Relaxed structures from a DFT study of these cases:
- cleavage on the (100) plane of AuAl2 (Fm-3m); fluorite-type structure
- the (100) surface of AuAl2 (Fm-3m); fluorite-type structure

They can include metastable forms, forms that only their symmetry keeps from distorting, and reference structures, such as a clean host or a free molecule. Many lattices were held, and may come from another functional. Learned potentials proposed many of the starting structures, and made any amorphous part.

The crystal (AuAl2), relaxed in r2SCAN with the lattice free:
{"group": "Fm-3m", "cell": {"a": 6.006}, "sites": [["Al", "8c", 0.25, 0.25, 0.25], ["Au", "4a", 0, 0, 0]]}

A slab (12 Al and 6 Au atoms), relaxed in r2SCAN with the first 4 atoms held:
18
Lattice="4.2466 0 0 0 4.2466 0 0 0 30.5" pbc="T T F"
Au 0 0 13.757
Al 2.123 0 15.258
Al 0 2.123 15.258
Au 2.123 2.123 16.76
Al 0 2.123 6.535
Au 0 0 7.741
Al 2.123 0 9.192
Al 0 2.123 9.333
Au 2.123 2.123 10.767
Al 2.123 0 12.258
Al 0 2.123 12.256
Al 2.123 0 18.26
Al 0 2.123 18.258
Au 0 0 19.749
Al 2.123 0 21.184
Al 0 2.123 21.325
Au 2.123 2.123 22.776
Al 2.123 0 23.982

A slab (12 Al and 6 Au atoms), relaxed in r2SCAN with the first 4 atoms held:
18
Lattice="4.2466 0 0 0 4.2466 0 0 0 30.5" pbc="T T F"
Au 4.244 0.001 13.757
Al 2.121 0.001 15.259
Al 4.244 2.125 15.259
Au 2.121 2.125 16.76
Al 2.121 2.094 7.361
Au 4.233 0.205 7.868
Al 2.112 0.005 9.281
Al 4.243 2.284 9.292
Au 2.12 2.133 10.749
Al 2.121 0.012 12.265
Al 4.243 2.124 12.266
Al 2.121 0.003 18.252
Al 4.244 2.114 18.252
Au 4.245 4.24 19.769
Al 0.006 2.121 21.237
Al 2.121 4.089 21.226
Au 2.132 1.921 22.649
Al 4.243 0.032 23.157

A slab (12 Al and 6 Au atoms), relaxed in r2SCAN with the first 6 atoms held:
18
Lattice="4.2466 0 0 0 4.2466 0 0 0 29" pbc="T T F"
Au 2.123 2.123 12.256
Al 2.123 0 13.757
Al 0 2.123 13.757
Au 0 0 15.258
Al 2.123 0 16.76
Al 0 2.123 16.76
Au 2.107 2.118 6.453
Al 4.233 2.12 7.762
Al 2.113 4.242 7.762
Au 4.237 4.244 9.26
Al 4.244 2.121 10.751
Al 2.117 4.246 10.751
Au 2.125 2.124 18.282
Al 2.124 0 19.781
Al 0.003 2.125 19.782
Au 0.001 0.002 21.29
Al 2.12 0.02 22.746
Al 4.202 2.127 22.746

The crystal (AuAl2), relaxed in PBEsol with the lattice free:
{"group": "Fm-3m", "cell": {"a": 6.003}, "sites": [["Al", "8c", 0.25, 0.25, 0.25], ["Au", "4a", 0, 0, 0]]}

The crystal (AuAl2), relaxed in RPBE with the lattice free:
{"group": "Fm-3m", "cell": {"a": 6.097}, "sites": [["Al", "8c", 0.25, 0.25, 0.25], ["Au", "4a", 0, 0, 0]]}

A slab (24 Al and 12 Au atoms), relaxed in r2SCAN with the first 12 atoms held:
36
Lattice="4.2466 -4.2466 0 4.2466 4.2466 0 0 0 29" pbc="T T F"
Au 2.123 -2.123 12.256
Au 2.123 2.123 12.256
Al 4.247 -2.123 13.757
Al 2.123 0 13.757
Al 6.37 0 13.757
Al 4.247 2.123 13.757
Au 0 0 15.258
Au 4.247 0 15.258
Al 4.247 -2.123 16.76
Al 2.123 0 16.76
Al 6.37 0 16.76
Al 4.247 2.123 16.76
Au 2.123 -2.123 6.473
Au 2.123 2.123 6.473
Al 4.247 -2.123 7.8
Al 2.123 0 7.8
Al 6.37 0 7.8
Al 4.247 2.123 7.8
Au 0 0 9.271
Au 4.247 0 9.271
Al 4.247 -2.123 10.764
Al 2.123 0 10.764
Al 6.37 0 10.764
Al 4.247 2.123 10.764
Au 2.123 -2.123 18.274
Au 2.123 2.123 18.274
Al 4.247 -2.123 19.771
Al 2.123 0 19.771
Al 6.37 0 19.771
Al 4.247 2.123 19.771
Au 0 0 21.279
Au 4.247 0 21.279
Al 4.247 -2.123 22.728
Al 2.123 0 22.728
Al 6.37 0 22.728
Al 4.247 2.123 22.728

A slab (24 Al and 12 Au atoms), relaxed in r2SCAN with the first 10 atoms held:
36
Lattice="4.2466 -4.2466 0 4.2466 4.2466 0 0 0 30.5" pbc="T T F"
Al 4.247 -2.122 13.757
Al 2.123 0.001 13.757
Al 6.37 0.001 13.757
Al 4.247 2.124 13.757
Au 4.247 -4.245 15.258
Au 4.247 0.001 15.258
Al 4.247 -2.122 16.759
Al 2.123 0.001 16.759
Al 6.37 0.001 16.759
Al 4.247 2.124 16.759
Au 6.37 -2.122 6.655
Al 4.089 -2.122 7.736
Al 2.123 -0.157 7.736
Al 6.37 0.159 7.736
Al 4.405 2.124 7.736
Au 4.247 -4.245 9.256
Au 4.247 0.001 9.256
Al 4.243 -2.122 10.73
Al 2.123 -0.003 10.73
Al 6.37 0.005 10.73
Al 4.251 2.124 10.73
Au 2.123 -2.122 12.238
Au 6.37 -2.122 12.231
Au 2.123 -2.122 18.285
Au 6.37 -2.122 18.277
Al 4.251 -2.122 19.786
Al 2.123 0.005 19.786
Al 6.37 -0.003 19.786
Al 4.243 2.124 19.786
Au 4.247 -4.245 21.26
Au 4.247 0.001 21.26
Al 4.405 -2.122 22.78
Al 6.37 -0.157 22.78
Al 2.123 0.159 22.78
Al 4.089 2.124 22.78
Au 2.123 -2.122 23.861

A slab (24 Al and 12 Au atoms), relaxed in r2SCAN with the first 12 atoms held:
36
Lattice="4.2466 0 0 0 8.4932 0 0 0 29" pbc="T T F"
Au 2.123 2.123 12.256
Au 2.123 6.37 12.256
Al 2.123 0 13.757
Al 0 2.123 13.757
Al 2.123 4.247 13.757
Al 0 6.37 13.757
Au 0 0 15.258
Au 0 4.247 15.258
Al 2.123 0 16.76
Al 0 2.123 16.76
Al 2.123 4.247 16.76
Al 0 6.37 16.76
Au 2.123 2.123 6.428
Au 2.123 6.37 6.428
Al 2.123 0 7.746
Al 2.123 4.247 7.746
Al 0 2.123 7.757
Al 0 6.37 7.757
Au 0 0 9.245
Au 0 4.247 9.245
Al 2.123 0 10.742
Al 0 2.123 10.739
Al 2.123 4.247 10.742
Al 0 6.37 10.739
Au 2.123 2.123 18.285
Au 2.123 6.37 18.285
Al 2.123 0 19.788
Al 0 2.123 19.794
Al 2.123 4.247 19.788
Al 0 6.37 19.794
Au 0 0 21.285
Au 0 4.247 21.285
Al 2.123 0 22.76
Al 0 2.123 22.767
Al 2.123 4.247 22.76
Al 0 6.37 22.767

A slab (24 Al and 12 Au atoms), relaxed in r2SCAN with the first 10 atoms held:
36
Lattice="4.2466 0 0 0 8.4932 0 0 0 30.5" pbc="T T F"
Al 2.123 0.001 13.757
Al 0 2.125 13.757
Al 2.123 4.248 13.757
Al 0 6.371 13.757
Au 0 0.001 15.258
Au 0 4.248 15.258
Al 2.123 0.001 16.76
Al 0 2.125 16.76
Al 2.123 4.248 16.76
Al 0 6.371 16.76
Au 2.123 2.125 6.573
Al 2.123 4.479 7.665
Al 2.123 8.264 7.665
Al 0 2.125 7.81
Al 0 6.371 7.764
Au 0 4.273 9.232
Au 0 8.47 9.232
Al 0 2.125 10.698
Al 2.123 4.261 10.707
Al 2.123 8.481 10.707
Al 0 6.371 10.758
Au 2.123 2.125 12.203
Au 2.123 6.371 12.243
Au 2.123 2.125 18.313
Au 2.123 6.371 18.273
Al 0 2.125 19.818
Al 2.123 4.261 19.809
Al 0 6.371 19.759
Al 2.123 8.481 19.809
Au 0 4.273 21.284
Au 0 8.47 21.284
Al 0 2.125 22.707
Al 0 6.371 22.752
Al 2.123 4.479 22.852
Al 2.123 8.264 22.852
Au 2.123 2.125 23.943
